Relaxed structures: CoAl(110) on TaN-ended TaN(11−21) (ε-TaN structure)

The metal film is strained to fit the substrate, and the learned potential PET-MAD placed it. DFT then relaxed the substrate's upper half and the film's two nearest planes, with the rest of the film rigid.

The substrate's slab alone (30 N and 30 Ta atoms), relaxed in r2SCAN+rVV10:
60
Lattice="5.1009 5.886 0 -6.792 5.886 0 0 0 28.0393" pbc="T T F"
N -1.729 2.735 5.5
N -2.574 8.621 5.5
N 1.261 1.68 6.33
Ta -1.768 4.463 6.257
N 0.416 7.566 6.33
Ta -2.614 10.348 6.257
N -3.124 5.948 6.574
N 2.823 5.948 6.574
Ta -0.738 1.657 6.729
Ta -1.584 7.543 6.729
Ta -5.154 5.702 6.825
Ta 0.792 5.702 6.825
Ta 2.24 2.652 7.735
Ta 1.394 8.538 7.735
N -0.888 5.81 8.11
N -1.734 11.696 8.11
N -1.929 1.968 8.535
N -4.562 4.321 8.486
N 1.384 4.321 8.486
N -2.775 7.854 8.535
Ta -0.678 3.783 8.735
Ta -2.943 5.747 8.731
Ta 3.004 5.747 8.731
Ta -1.524 9.669 8.735
Ta 0.846 0.976 9.685
Ta 0 6.862 9.685
N -2.31 4.203 10.106
N 3.637 4.203 10.106
N -0.016 2.622 10.472
N -4.178 6.236 10.458
N 1.768 6.236 10.458
N -0.861 8.508 10.472
Ta -2.129 2.13 10.663
Ta -4.37 4.081 10.658
Ta 1.576 4.081 10.658
Ta -2.975 8.015 10.663
Ta -1.419 5.215 11.636
Ta -2.264 11.101 11.636
N -4.532 8.482 12.108
N 1.414 8.482 12.108
N 0.375 4.583 12.362
N -2.299 6.901 12.363
N 3.647 6.901 12.363
N -0.471 10.47 12.362
Ta 0.162 2.436 12.616
Ta -4.394 6.386 12.614
Ta 1.552 6.386 12.614
Ta -0.683 8.322 12.616
Ta -2.765 3.661 13.61
Ta -3.61 9.547 13.61
N -6.024 6.765 13.939
N -0.078 6.765 13.939
N -1.01 2.944 14.388
Ta 0.107 4.751 14.377
N -3.729 5.3 14.388
N 2.218 5.3 14.388
Ta -2.1 6.658 14.376
Ta 3.846 6.658 14.376
N -1.855 8.83 14.388
Ta -0.739 10.637 14.377

The strained film alone (24 Al and 24 Co atoms), relaxed in r2SCAN+rVV10:
48
Lattice="5.1009 5.886 0 -6.792 5.886 0 0 0 28.0393" pbc="T T F"
Al -0.835 1.894 16.573
Al -3.099 3.856 16.573
Al 1.716 4.837 16.573
Al -5.363 5.818 16.573
Al -0.548 6.799 16.573
Al -2.812 8.761 16.573
Co 1.574 2.383 16.706
Co -0.69 4.345 16.706
Co 4.124 5.326 16.706
Co -2.954 6.307 16.706
Co 1.86 7.288 16.706
Co -0.404 9.25 16.706
Co 0.296 0.91 18.624
Co -1.968 2.872 18.624
Al 0.438 3.363 18.583
Co 2.846 3.853 18.624
Co -4.232 4.834 18.624
Al -1.826 5.325 18.583
Co 0.582 5.815 18.624
Al 2.988 6.306 18.583
Al -4.09 7.287 18.583
Co -1.682 7.777 18.624
Al 0.724 8.268 18.583
Al -1.54 10.23 18.583
Al -0.836 1.891 20.548
Co 1.571 2.382 20.548
Al -3.1 3.853 20.548
Co -0.693 4.344 20.548
Al 1.714 4.834 20.548
Co 4.121 5.325 20.548
Al -5.364 5.815 20.548
Co -2.957 6.306 20.548
Al -0.55 6.796 20.548
Co 1.857 7.287 20.548
Al -2.814 8.758 20.548
Co -0.407 9.249 20.548
Co 0.296 0.91 22.541
Co -1.968 2.872 22.541
Al 0.439 3.363 22.541
Co 2.846 3.853 22.541
Co -4.232 4.834 22.541
Al -1.825 5.325 22.541
Co 0.582 5.815 22.541
Al 2.989 6.306 22.541
Al -4.089 7.287 22.541
Co -1.682 7.777 22.541
Al 0.725 8.268 22.541
Al -1.539 10.23 22.541
